Relaxed structures from a DFT study of these cases:
- MoO2Cl2 adsorbed on a full inhibitor layer of acetic acid (bound by AcOH + OH* → C2H3O2* + H2O; 5.4 per nm²), less one molecule per cell, on amorphous Al2O3 with 7.2 OH per nm²
- the reaction O-H* + MoO2Cl2 → O-MoO2Cl* + HCl at a full inhibitor layer of acetic acid (bound by AcOH + OH* → C2H3O2* + H2O; 5.4 per nm²), less one molecule per cell, on amorphous Al2O3 with 7.2 OH per nm²
- the reaction [C2H3O2]* + MoO2Cl2 → Cl* + [C2H3O2]MoO2Cl* at a full inhibitor layer of acetic acid (bound by AcOH + OH* → C2H3O2* + H2O; 5.4 per nm²), less one molecule per cell, on amorphous Al2O3 with 7.2 OH per nm²
- the reaction O-H* + MoO2Cl2 → O-MoO2Cl* + HCl at a full inhibitor layer of acetic acid (bound by AcOH + OH* → C2H3O2* + H2O; 5.4 per nm²) on amorphous Al2O3 with 7.2 OH per nm²
- the reaction [C2H3O2]* + MoO2Cl2 → Cl* + [C2H3O2]MoO2Cl* at a full inhibitor layer of acetic acid (bound by AcOH + OH* → C2H3O2* + H2O; 5.4 per nm²) on amorphous Al2O3 with 7.2 OH per nm²
- MoO2Cl2 adsorbed on a full inhibitor layer of acetic acid (bound by AcOH + OH* → C2H3O2* + H2O; 5.4 per nm²) on amorphous Al2O3 with 7.2 OH per nm²

They can include metastable forms and reference structures, such as a clean host or a free molecule. Learned potentials proposed many of the starting structures, and made any amorphous part.

A slab (Al36C12H26O67), relaxed in r2SCAN+rVV10 with the first 52 atoms held:
141
Lattice="10.3634 0 0 -0.0736 10.699 0 0 0 27.5" pbc="T T F"
H 0.559 4.656 6
H 9.607 0.713 6.199
H 5.632 10.403 6.731
O 0.467 5.129 6.829
O 9.748 10.666 6.761
H 9.216 6.821 7.071
O 5.081 10.394 7.52
H 5.85 3.325 7.611
H 1.074 0.032 7.696
O 8.667 6.339 7.703
O 9.895 2.857 7.856
O 7.309 9.059 7.923
O 7.394 1.112 8.008
O 5.21 2.731 8.013
O 2.407 3.369 8.13
Al 9.449 4.684 8.081
Al 1.776 5.05 8.104
O 2.843 6.349 8.106
Al 8.641 10.293 8.097
O 1.708 0.529 8.281
Al 1.059 2.227 8.485
Al 5.694 1.061 8.626
O 7.882 4.029 8.639
O 9.609 8.793 8.656
Al 8.473 2.212 8.85
Al 5.698 9.097 8.78
Al 8.071 7.672 8.858
O 3.776 9.044 9.201
Al 3.864 3.176 9.336
O 0.419 4.942 9.326
O 9.387 0.712 9.424
Al 3.141 7.388 9.432
O 4.031 1.361 9.509
O 6.329 7.542 9.528
Al 2.936 10.63 9.5
O 5.972 10.427 9.972
Al 6.879 4.149 10.114
O 0.801 2.328 10.245
O 5.134 4.168 10.174
Al 10.305 8.272 10.16
O 1.593 7.613 10.329
O 9.011 7.104 10.36
O 7.605 2.534 10.503
O 2.728 4.054 10.619
Al 0.226 0.58 10.739
O 4.096 6.629 10.674
Al 0.954 4.024 10.781
O 1.936 10.629 10.955
O 7.274 5.504 11.122
Al 5.875 6.843 11.183
O 9.971 9.604 11.252
Al 4.009 4.947 11.604
Al 5.892 10.151 11.624
Al 8.891 5.903 11.668
O 10.038 4.525 11.906
Al 8.074 1.896 12.084
Al 2.004 7.331 12.117
O 6.403 8.5 12.12
O 9.738 1.284 12.236
O 6.905 0.644 12.523
O 2.441 5.675 12.549
O 5.286 5.942 12.627
O 4.46 10.623 12.575
Al 2.576 10.476 12.684
O 0.341 7.507 12.759
O 4.427 3.641 12.895
Al 10.074 9.151 12.931
O 2.897 8.614 13.039
O 7.71 3.249 13.156
O 2.355 1.484 13.32
O 8.592 5.931 13.411
O 0.889 10.261 13.545
Al 0.452 1.277 13.718
Al 6.06 3.557 13.704
Al 9.48 4.312 13.78
Al 6.942 8.616 13.847
Al 5.652 0.484 13.925
O 8.715 8.586 13.933
Al 3.556 2.528 14.072
O 0.16 2.926 14.234
Al 2.136 5.385 14.27
Al 5.099 6.176 14.334
Al 9.687 6.958 14.426
O 5.331 2.085 14.486
O 0.438 5.538 14.597
O 5.493 7.884 14.588
Al 3.672 8.358 14.669
O 3.423 6.509 14.829
O 6.803 10.175 14.754
O 6.114 4.869 14.943
O 2.73 3.848 14.954
O 4.142 10.254 15.07
O 9.558 0.921 15.264
O 0.45 8.068 15.446
O 8.705 4.01 15.504
H 2.097 3.545 15.667
Al 8.147 10.637 15.81
O 3.297 1.398 15.9
Al 9.78 2.642 15.909
O 8.429 6.682 15.865
Al 7.519 5.154 16.017
C 3.791 0.291 16.095
O 2.495 8.593 16.053
H 8.224 7.508 16.346
C 1.389 7.996 16.268
O 0.971 3.033 16.742
O 8.35 9.18 16.849
O 7.301 0.973 16.99
O 5.712 6.582 17.172
C 1.256 7.216 17.533
H 4.348 9.477 17.496
C 3.983 10.5 17.479
O 8.889 2.417 17.571
H 2.098 6.523 17.615
H 0.322 6.662 17.551
O 6.949 4.827 17.695
C 7.827 1.804 17.811
H 4.82 0.467 17.89
C 1.588 3.025 17.914
C 5.975 5.666 17.957
C 8.72 9.273 18.119
H 3.086 10.601 18.087
O 2.452 3.845 18.169
H 0.884 1.036 18.389
H 1.31 7.903 18.382
H 8.6 7.159 18.52
O 9.312 10.24 18.56
C 1.183 1.956 18.888
H 6.093 2.358 18.882
H 4.386 4.739 18.977
H 7.21 8.095 19.024
C 8.302 8.107 18.97
C 7.11 2.027 19.098
C 5.204 5.429 19.213
H 0.306 2.3 19.441
H 7.054 1.079 19.635
H 1.992 1.785 19.595
H 4.76 6.359 19.563
H 7.617 2.777 19.697
H 5.829 4.98 19.983
H 8.724 8.199 19.966

A slab (Al36C12Cl2H26MoO69), relaxed in r2SCAN+rVV10 with the first 52 atoms held:
146
Lattice="10.3634 0 0 -0.0736 10.699 0 0 0 30" pbc="T T F"
H 0.559 4.656 6
H 9.607 0.713 6.199
H 5.632 10.403 6.731
O 0.467 5.129 6.829
O 9.748 10.666 6.761
H 9.216 6.821 7.071
O 5.081 10.394 7.52
H 5.85 3.325 7.611
H 1.074 0.032 7.696
O 8.667 6.339 7.703
O 9.895 2.857 7.856
O 7.309 9.059 7.923
O 7.394 1.112 8.008
O 5.21 2.731 8.013
O 2.407 3.369 8.13
Al 9.449 4.684 8.081
Al 1.776 5.05 8.104
O 2.843 6.349 8.106
Al 8.641 10.293 8.097
O 1.708 0.529 8.281
Al 1.059 2.227 8.485
Al 5.694 1.061 8.626
O 7.882 4.029 8.639
O 9.609 8.793 8.656
Al 8.473 2.212 8.85
Al 5.698 9.097 8.78
Al 8.071 7.672 8.858
O 3.776 9.044 9.201
Al 3.864 3.176 9.336
O 0.419 4.942 9.326
O 9.387 0.712 9.424
Al 3.141 7.388 9.432
O 4.031 1.361 9.509
O 6.329 7.542 9.528
Al 2.936 10.63 9.5
O 5.972 10.427 9.972
Al 6.879 4.149 10.114
O 0.801 2.328 10.245
O 5.134 4.168 10.174
Al 10.305 8.272 10.16
O 1.593 7.613 10.329
O 9.011 7.104 10.36
O 7.605 2.534 10.503
O 2.728 4.054 10.619
Al 0.226 0.58 10.739
O 4.096 6.629 10.674
Al 0.954 4.024 10.781
O 1.936 10.629 10.955
O 7.274 5.504 11.122
Al 5.875 6.843 11.183
O 9.971 9.604 11.252
Al 4.009 4.947 11.604
Al 5.876 10.145 11.624
Al 8.899 5.897 11.686
O 10.045 4.5 11.923
Al 8.067 1.866 12.08
Al 1.984 7.298 12.112
O 6.391 8.496 12.118
O 9.751 1.306 12.241
O 6.872 0.64 12.53
O 2.443 5.645 12.562
O 5.264 5.947 12.627
O 4.426 10.591 12.565
O 0.304 7.471 12.715
Al 2.548 10.433 12.699
O 4.498 3.606 12.784
Al 10.055 9.119 12.926
O 2.861 8.579 13.044
O 7.739 3.208 13.168
O 2.368 1.432 13.382
O 8.576 5.881 13.43
O 0.857 10.24 13.552
Al 6.09 3.508 13.691
Al 0.407 1.251 13.761
Al 9.506 4.265 13.814
Al 6.922 8.595 13.849
Al 5.578 0.43 13.944
Al 3.593 2.549 13.875
O 8.692 8.551 13.926
Al 2.131 5.375 14.289
Al 5.106 6.153 14.343
O 0.276 2.916 14.358
Al 9.651 6.926 14.434
O 5.258 2.055 14.458
O 0.428 5.52 14.549
O 5.49 7.853 14.589
Al 3.65 8.326 14.669
O 6.766 10.156 14.749
O 3.42 6.482 14.841
O 2.854 3.818 14.901
O 6.126 4.827 14.894
O 9.429 0.959 15.134
O 4.142 10.165 15.061
O 0.429 8.024 15.41
O 8.707 3.927 15.521
H 2.372 3.528 15.697
Al 8.098 10.675 15.772
O 8.388 6.632 15.882
Al 9.842 2.595 15.997
Al 7.511 5.075 16.017
O 2.46 8.55 16.072
C 1.294 8.104 16.311
C 4.069 10.682 16.325
H 8.196 7.429 16.406
O 3.666 1.078 16.501
O 7.306 1.136 16.879
O 8.281 9.264 16.868
O 0.736 1.488 16.967
O 5.509 6.503 17.09
Cl 0.967 4.31 17.227
H 4.558 8.788 17.276
H 5.798 10.023 17.295
C 4.725 9.857 17.391
O 6.658 4.67 17.546
O 8.783 2.549 17.722
H 0.241 6.89 17.698
C 0.952 7.714 17.71
C 7.683 1.913 17.811
C 5.664 5.484 17.771
H 2.016 10.232 17.87
C 1 1.346 18.185
H 0.486 8.568 18.204
C 8.464 9.394 18.179
H 1.846 7.439 18.266
H 4.412 10.19 18.376
H 4.193 4.189 18.582
C 1.831 0.211 18.672
H 5.768 1.867 18.671
H 8.439 7.321 18.715
O 9.009 10.37 18.665
O 8.998 5.141 18.817
H 6.876 8.103 18.761
C 4.728 5.096 18.874
C 6.795 2.032 18.992
C 7.934 8.251 18.988
H 2.737 0.623 19.117
O 0.603 2.122 19.114
H 4.004 5.884 19.06
Mo 9.941 3.865 19.406
H 6.907 2.987 19.489
H 1.202 10.404 19.461
H 7.085 1.241 19.69
H 5.286 4.869 19.783
H 8.079 8.437 20.049
O 8.972 3.172 20.596
Cl 1.174 4.936 20.628

A slab (Al36C10Cl2H24MoO68), relaxed in r2SCAN+rVV10 with the first 52 atoms held:
141
Lattice="10.3634 0 0 -0.0736 10.699 0 0 0 27.5" pbc="T T F"
H 0.559 4.656 6
H 9.607 0.713 6.199
H 5.632 10.403 6.731
O 0.467 5.129 6.829
O 9.748 10.666 6.761
H 9.216 6.821 7.071
O 5.081 10.394 7.52
H 5.85 3.325 7.611
H 1.074 0.032 7.696
O 8.667 6.339 7.703
O 9.895 2.857 7.856
O 7.309 9.059 7.923
O 7.394 1.112 8.008
O 5.21 2.731 8.013
O 2.407 3.369 8.13
Al 9.449 4.684 8.081
Al 1.776 5.05 8.104
O 2.843 6.349 8.106
Al 8.641 10.293 8.097
O 1.708 0.529 8.281
Al 1.059 2.227 8.485
Al 5.694 1.061 8.626
O 7.882 4.029 8.639
O 9.609 8.793 8.656
Al 8.473 2.212 8.85
Al 5.698 9.097 8.78
Al 8.071 7.672 8.858
O 3.776 9.044 9.201
Al 3.864 3.176 9.336
O 0.419 4.942 9.326
O 9.387 0.712 9.424
Al 3.141 7.388 9.432
O 4.031 1.361 9.509
O 6.329 7.542 9.528
Al 2.936 10.63 9.5
O 5.972 10.427 9.972
Al 6.879 4.149 10.114
O 0.801 2.328 10.245
O 5.134 4.168 10.174
Al 10.305 8.272 10.16
O 1.593 7.613 10.329
O 9.011 7.104 10.36
O 7.605 2.534 10.503
O 2.728 4.054 10.619
Al 0.226 0.58 10.739
O 4.096 6.629 10.674
Al 0.954 4.024 10.781
O 1.936 10.629 10.955
O 7.274 5.504 11.122
Al 5.875 6.843 11.183
O 9.971 9.604 11.252
Al 4.009 4.947 11.604
Al 5.889 10.165 11.632
Al 8.888 5.909 11.69
O 10.039 4.508 11.927
Al 8.059 1.858 12.096
Al 1.979 7.294 12.102
O 6.369 8.49 12.13
O 9.748 1.27 12.28
O 4.403 10.597 12.493
O 6.836 0.674 12.553
O 2.443 5.66 12.566
O 5.281 5.946 12.625
O 0.304 7.47 12.742
Al 2.565 10.392 12.67
O 4.532 3.631 12.79
Al 10.043 9.126 12.92
O 2.882 8.529 13.024
O 2.337 1.433 13.221
O 7.707 3.198 13.202
O 8.569 5.896 13.443
O 0.892 10.178 13.568
Al 0.474 1.18 13.809
Al 3.511 2.58 13.757
Al 6.062 3.451 13.764
Al 9.502 4.285 13.79
Al 6.912 8.561 13.852
O 8.685 8.567 13.913
Al 5.413 0.38 13.99
O 0.233 2.879 14.325
Al 2.12 5.411 14.304
Al 5.104 6.124 14.319
Al 9.682 6.956 14.444
O 5.107 2.035 14.492
O 0.409 5.5 14.575
H 1.55 3.33 14.656
O 2.527 3.722 14.703
O 5.512 7.795 14.667
Al 3.633 8.313 14.683
O 6.665 10.116 14.699
O 3.45 6.43 14.879
O 4.02 10.133 14.944
O 6.1 4.813 15.003
O 9.398 0.895 15.188
O 8.712 3.916 15.49
O 0.399 8.005 15.534
H 3.333 10.602 15.459
Al 8.005 0.018 15.728
O 1.891 1.02 15.82
O 8.392 6.677 15.834
Al 9.687 2.52 15.954
Al 7.584 5.102 15.979
O 2.48 8.541 16.08
C 1.25 8.418 16.361
O 6.969 1.178 16.694
H 8.572 7.105 16.695
C 1.834 1.82 16.777
O 0.812 2.572 16.991
O 8.24 9.505 16.955
H 5.657 9.755 17.268
H 3.768 1.26 17.511
C 7.511 1.837 17.647
O 8.685 2.267 17.566
H 3.36 2.992 17.649
O 1.299 5.683 17.613
H 0.495 9.903 17.624
C 2.975 1.972 17.732
O 7.108 5.014 17.715
C 0.83 8.865 17.718
C 7.53 8.764 17.764
C 6.092 9.119 18.036
H 5.52 8.197 18.137
H -0.012 8.288 18.088
O 9.226 5.069 18.273
O 8.032 7.775 18.287
H 1.67 8.825 18.407
C 8.024 5.13 18.62
H 6.056 2.946 18.69
H 2.617 1.854 18.757
C 6.706 2.086 18.876
H 6.041 9.633 18.999
H 6.067 1.233 19.092
Mo 0.819 5.244 19.178
H 7.359 2.314 19.715
C 7.61 5.317 20.032
O 0.333 6.624 20.009
Cl 2.938 4.927 20.053
H 6.529 5.389 20.118
Cl 0.136 3.224 20.175
H 8.083 6.229 20.398
H 7.998 4.492 20.631

A slab (Al36C10Cl2H24MoO68), relaxed in r2SCAN+rVV10 with the first 52 atoms held:
141
Lattice="10.3634 0 0 -0.0736 10.699 0 0 0 27.5" pbc="T T F"
H 0.559 4.656 6
H 9.607 0.713 6.199
H 5.632 10.403 6.731
O 0.467 5.129 6.829
O 9.748 10.666 6.761
H 9.216 6.821 7.071
O 5.081 10.394 7.52
H 5.85 3.325 7.611
H 1.074 0.032 7.696
O 8.667 6.339 7.703
O 9.895 2.857 7.856
O 7.309 9.059 7.923
O 7.394 1.112 8.008
O 5.21 2.731 8.013
O 2.407 3.369 8.13
Al 9.449 4.684 8.081
Al 1.776 5.05 8.104
O 2.843 6.349 8.106
Al 8.641 10.293 8.097
O 1.708 0.529 8.281
Al 1.059 2.227 8.485
Al 5.694 1.061 8.626
O 7.882 4.029 8.639
O 9.609 8.793 8.656
Al 8.473 2.212 8.85
Al 5.698 9.097 8.78
Al 8.071 7.672 8.858
O 3.776 9.044 9.201
Al 3.864 3.176 9.336
O 0.419 4.942 9.326
O 9.387 0.712 9.424
Al 3.141 7.388 9.432
O 4.031 1.361 9.509
O 6.329 7.542 9.528
Al 2.936 10.63 9.5
O 5.972 10.427 9.972
Al 6.879 4.149 10.114
O 0.801 2.328 10.245
O 5.134 4.168 10.174
Al 10.305 8.272 10.16
O 1.593 7.613 10.329
O 9.011 7.104 10.36
O 7.605 2.534 10.503
O 2.728 4.054 10.619
Al 0.226 0.58 10.739
O 4.096 6.629 10.674
Al 0.954 4.024 10.781
O 1.936 10.629 10.955
O 7.274 5.504 11.122
Al 5.875 6.843 11.183
O 9.971 9.604 11.252
Al 4.009 4.947 11.604
Al 5.892 10.171 11.634
Al 8.89 5.905 11.678
O 10.039 4.509 11.925
Al 8.069 1.859 12.103
Al 1.978 7.298 12.101
O 6.372 8.487 12.119
O 9.755 1.262 12.293
O 4.41 10.601 12.501
O 6.839 0.68 12.557
O 2.436 5.66 12.56
O 5.28 5.942 12.62
O 0.307 7.484 12.747
Al 2.569 10.401 12.673
O 4.524 3.638 12.808
Al 10.045 9.142 12.92
O 2.887 8.533 13.013
O 2.339 1.439 13.229
O 7.709 3.205 13.207
O 8.57 5.915 13.423
O 0.898 10.178 13.578
Al 3.51 2.579 13.774
Al 6.063 3.455 13.775
Al 9.485 4.297 13.788
Al 6.909 8.54 13.837
Al 0.48 1.177 13.862
O 8.691 8.586 13.924
Al 5.436 0.378 14.002
O 0.181 2.88 14.344
Al 2.108 5.407 14.293
Al 5.087 6.115 14.311
Al 9.68 6.967 14.424
O 5.116 2.035 14.505
O 0.402 5.515 14.576
O 5.499 7.785 14.648
H 1.529 3.329 14.68
O 2.503 3.716 14.711
Al 3.641 8.314 14.665
O 6.676 10.084 14.689
O 3.435 6.426 14.871
O 4.022 10.131 14.936
O 6.082 4.819 15.012
O 9.341 0.881 15.209
O 8.696 4.003 15.483
O 0.394 8.005 15.541
H 3.345 10.585 15.468
O 1.763 1.021 15.767
O 8.321 6.746 15.802
Al 7.959 10.581 15.762
Al 9.565 2.53 15.943
Al 7.554 5.165 15.993
O 2.486 8.533 16.061
H 8.246 7.525 16.39
C 1.268 8.373 16.362
O 6.96 0.916 16.799
C 1.679 1.754 16.779
O 8.188 9.213 16.909
O 0.669 2.51 17.014
O 8.457 2.401 17.478
H 3.543 1.049 17.576
C 7.406 1.747 17.66
H 3.257 2.803 17.699
O 7.055 5.085 17.729
O 1.302 5.534 17.733
C 2.795 1.814 17.773
C 0.886 8.711 17.761
H 0.498 9.733 17.773
H 0.102 8.047 18.111
C 8.231 9.435 18.222
O 9.17 5.108 18.313
H 1.748 8.651 18.42
C 7.965 5.098 18.645
H 6.968 7.722 18.575
O 8.653 10.47 18.696
H 2.399 1.723 18.785
H 6.045 2.891 18.809
C 6.608 1.959 18.901
H 5.912 1.138 19.052
C 7.754 8.294 19.067
Mo 0.775 5.121 19.285
H 8.61 7.64 19.256
H 7.288 2.041 19.746
H 7.414 8.669 20.03
C 7.521 5.109 20.066
H 6.457 5.315 20.144
O 0.281 6.518 20.096
Cl 10.34 3.107 20.151
Cl 2.837 4.742 20.241
H 7.745 4.134 20.502
H 8.108 5.835 20.629

A slab (Al36C10Cl2H24MoO68), relaxed in r2SCAN+rVV10 with the first 52 atoms held:
141
Lattice="10.3634 0 0 -0.0736 10.699 0 0 0 27.5" pbc="T T F"
H 0.559 4.656 6
H 9.607 0.713 6.199
H 5.632 10.403 6.731
O 0.467 5.129 6.829
O 9.748 10.666 6.761
H 9.216 6.821 7.071
O 5.081 10.394 7.52
H 5.85 3.325 7.611
H 1.074 0.032 7.696
O 8.667 6.339 7.703
O 9.895 2.857 7.856
O 7.309 9.059 7.923
O 7.394 1.112 8.008
O 5.21 2.731 8.013
O 2.407 3.369 8.13
Al 9.449 4.684 8.081
Al 1.776 5.05 8.104
O 2.843 6.349 8.106
Al 8.641 10.293 8.097
O 1.708 0.529 8.281
Al 1.059 2.227 8.485
Al 5.694 1.061 8.626
O 7.882 4.029 8.639
O 9.609 8.793 8.656
Al 8.473 2.212 8.85
Al 5.698 9.097 8.78
Al 8.071 7.672 8.858
O 3.776 9.044 9.201
Al 3.864 3.176 9.336
O 0.419 4.942 9.326
O 9.387 0.712 9.424
Al 3.141 7.388 9.432
O 4.031 1.361 9.509
O 6.329 7.542 9.528
Al 2.936 10.63 9.5
O 5.972 10.427 9.972
Al 6.879 4.149 10.114
O 0.801 2.328 10.245
O 5.134 4.168 10.174
Al 10.305 8.272 10.16
O 1.593 7.613 10.329
O 9.011 7.104 10.36
O 7.605 2.534 10.503
O 2.728 4.054 10.619
Al 0.226 0.58 10.739
O 4.096 6.629 10.674
Al 0.954 4.024 10.781
O 1.936 10.629 10.955
O 7.274 5.504 11.122
Al 5.875 6.843 11.183
O 9.971 9.604 11.252
Al 4.009 4.947 11.604
Al 5.897 10.161 11.634
Al 8.889 5.912 11.687
O 10.04 4.515 11.928
Al 8.062 1.856 12.099
Al 1.976 7.295 12.1
O 6.378 8.483 12.131
O 9.753 1.275 12.275
O 4.412 10.595 12.496
O 6.848 0.663 12.566
O 2.434 5.658 12.56
O 5.277 5.937 12.619
O 0.308 7.475 12.749
Al 2.569 10.395 12.673
O 4.523 3.623 12.787
Al 10.049 9.129 12.92
O 2.884 8.532 13.009
O 2.334 1.437 13.223
O 7.703 3.201 13.198
O 8.567 5.911 13.435
O 0.891 10.183 13.574
Al 0.469 1.189 13.812
Al 3.509 2.577 13.764
Al 6.055 3.446 13.754
Al 9.496 4.302 13.786
Al 6.916 8.538 13.859
O 8.695 8.582 13.924
Al 5.43 0.369 14
O 0.223 2.895 14.327
Al 2.105 5.41 14.295
Al 5.085 6.115 14.31
O 5.112 2.028 14.494
Al 9.654 6.969 14.468
O 0.398 5.519 14.591
O 5.491 7.788 14.642
H 1.541 3.333 14.656
O 2.52 3.723 14.703
Al 3.638 8.312 14.66
O 6.676 10.086 14.717
O 3.434 6.426 14.87
O 4.015 10.13 14.929
O 6.069 4.798 14.994
O 9.356 0.929 15.14
O 8.697 3.955 15.48
H 3.347 10.591 15.469
O 0.364 7.99 15.603
Al 7.966 10.673 15.727
O 1.84 1.028 15.814
O 8.283 6.715 15.802
Al 9.634 2.533 15.933
Al 7.544 5.12 15.964
O 2.474 8.529 16.041
C 1.272 8.352 16.39
H 8.264 7.226 16.654
O 6.935 1.01 16.762
C 1.765 1.811 16.785
O 0.731 2.542 17.012
O 8.503 9.569 16.956
H 3.691 1.245 17.537
O 8.569 2.3 17.509
C 7.426 1.8 17.634
H 3.302 2.983 17.624
C 2.906 1.97 17.74
O 7.048 5.037 17.696
O 1.285 5.546 17.776
C 0.963 8.67 17.815
H 0.656 9.719 17.857
C 8.256 9.014 18.103
O 7.976 7.821 18.186
H 0.158 8.048 18.192
O 9.151 5.037 18.31
H 1.852 8.543 18.427
H 5.95 2.967 18.584
C 7.94 5.13 18.621
H 2.552 1.886 18.768
C 6.596 2.121 18.832
H 8.96 0.105 19.149
H 5.958 1.28 19.091
Mo 0.694 5.122 19.302
C 8.382 9.859 19.338
H 7.234 2.407 19.665
H 7.381 10.053 19.732
C 7.491 5.35 20.019
H 6.407 5.357 20.09
O 0.212 6.523 20.108
H 8.919 9.292 20.099
Cl 10.259 3.095 20.215
Cl 2.733 4.711 20.313
H 7.892 6.313 20.339
H 7.929 4.59 20.667

A slab (Al36C10H24O66), relaxed in r2SCAN+rVV10 with the first 52 atoms held:
136
Lattice="10.3634 0 0 -0.0736 10.699 0 0 0 27.5" pbc="T T F"
H 0.559 4.656 6
H 9.607 0.713 6.199
H 5.632 10.403 6.731
O 0.467 5.129 6.829
O 9.748 10.666 6.761
H 9.216 6.821 7.071
O 5.081 10.394 7.52
H 5.85 3.325 7.611
H 1.074 0.032 7.696
O 8.667 6.339 7.703
O 9.895 2.857 7.856
O 7.309 9.059 7.923
O 7.394 1.112 8.008
O 5.21 2.731 8.013
O 2.407 3.369 8.13
Al 9.449 4.684 8.081
Al 1.776 5.05 8.104
O 2.843 6.349 8.106
Al 8.641 10.293 8.097
O 1.708 0.529 8.281
Al 1.059 2.227 8.485
Al 5.694 1.061 8.626
O 7.882 4.029 8.639
O 9.609 8.793 8.656
Al 8.473 2.212 8.85
Al 5.698 9.097 8.78
Al 8.071 7.672 8.858
O 3.776 9.044 9.201
Al 3.864 3.176 9.336
O 0.419 4.942 9.326
O 9.387 0.712 9.424
Al 3.141 7.388 9.432
O 4.031 1.361 9.509
O 6.329 7.542 9.528
Al 2.936 10.63 9.5
O 5.972 10.427 9.972
Al 6.879 4.149 10.114
O 0.801 2.328 10.245
O 5.134 4.168 10.174
Al 10.305 8.272 10.16
O 1.593 7.613 10.329
O 9.011 7.104 10.36
O 7.605 2.534 10.503
O 2.728 4.054 10.619
Al 0.226 0.58 10.739
O 4.096 6.629 10.674
Al 0.954 4.024 10.781
O 1.936 10.629 10.955
O 7.274 5.504 11.122
Al 5.875 6.843 11.183
O 9.971 9.604 11.252
Al 4.009 4.947 11.604
Al 5.89 10.165 11.64
Al 8.896 5.91 11.683
O 10.039 4.506 11.928
Al 8.059 1.854 12.098
Al 1.968 7.301 12.1
O 6.376 8.487 12.135
O 9.749 1.281 12.269
O 2.429 5.662 12.546
O 4.411 10.585 12.525
O 6.849 0.658 12.577
O 5.269 5.942 12.621
O 0.284 7.459 12.716
Al 2.56 10.395 12.676
O 4.532 3.614 12.78
Al 10.047 9.118 12.92
O 2.861 8.532 13.041
O 2.332 1.437 13.219
O 7.717 3.196 13.211
O 8.561 5.894 13.427
O 0.881 10.191 13.561
Al 0.459 1.194 13.797
Al 3.515 2.571 13.758
Al 6.06 3.443 13.757
Al 9.468 4.287 13.79
Al 6.904 8.543 13.865
O 8.687 8.577 13.929
Al 5.431 0.356 14.034
O 0.231 2.903 14.324
Al 2.097 5.404 14.267
Al 5.081 6.115 14.315
O 5.114 2.023 14.501
Al 9.626 6.951 14.455
H 1.528 3.331 14.624
O 0.393 5.514 14.6
O 5.476 7.793 14.648
O 2.518 3.725 14.681
Al 3.623 8.318 14.7
O 6.696 10.088 14.753
O 3.417 6.422 14.874
O 6.071 4.794 14.976
O 4.016 10.121 14.98
O 9.394 0.939 15.143
O 0.447 7.998 15.437
O 8.704 3.955 15.516
H 3.332 10.611 15.479
Al 8.028 10.652 15.735
O 1.919 1.042 15.824
O 8.261 6.698 15.791
Al 9.68 2.545 15.954
Al 7.518 5.096 16.019
O 2.481 8.472 16.152
C 1.286 8.104 16.364
H 8.042 7.316 16.526
O 7.045 1.002 16.813
C 1.848 1.858 16.765
O 0.806 2.573 16.995
O 8.668 9.62 17.013
H 3.515 3.008 17.321
H 3.738 1.272 17.597
O 8.68 2.298 17.566
C 7.545 1.782 17.691
C 3.025 2.092 17.664
O 6.844 5.008 17.654
H 0.052 7.123 17.817
C 0.884 7.826 17.776
O 7.311 8.093 17.888
C 8.071 9.042 18.024
H 0.569 8.774 18.218
H 1.735 7.455 18.342
H 5.971 2.819 18.602
O 8.821 5.494 18.576
H 2.701 2.254 18.69
C 7.617 5.34 18.677
C 6.72 2.081 18.897
H 6.198 1.185 19.23
H 8.944 10.518 19.349
C 8.425 9.563 19.391
H 7.334 2.504 19.687
H 6.443 6.557 19.912
H 9.07 8.824 19.872
C 6.871 5.554 19.963
H 7.521 9.635 19.996
H 6.05 4.85 20.078
H 7.553 5.502 20.809
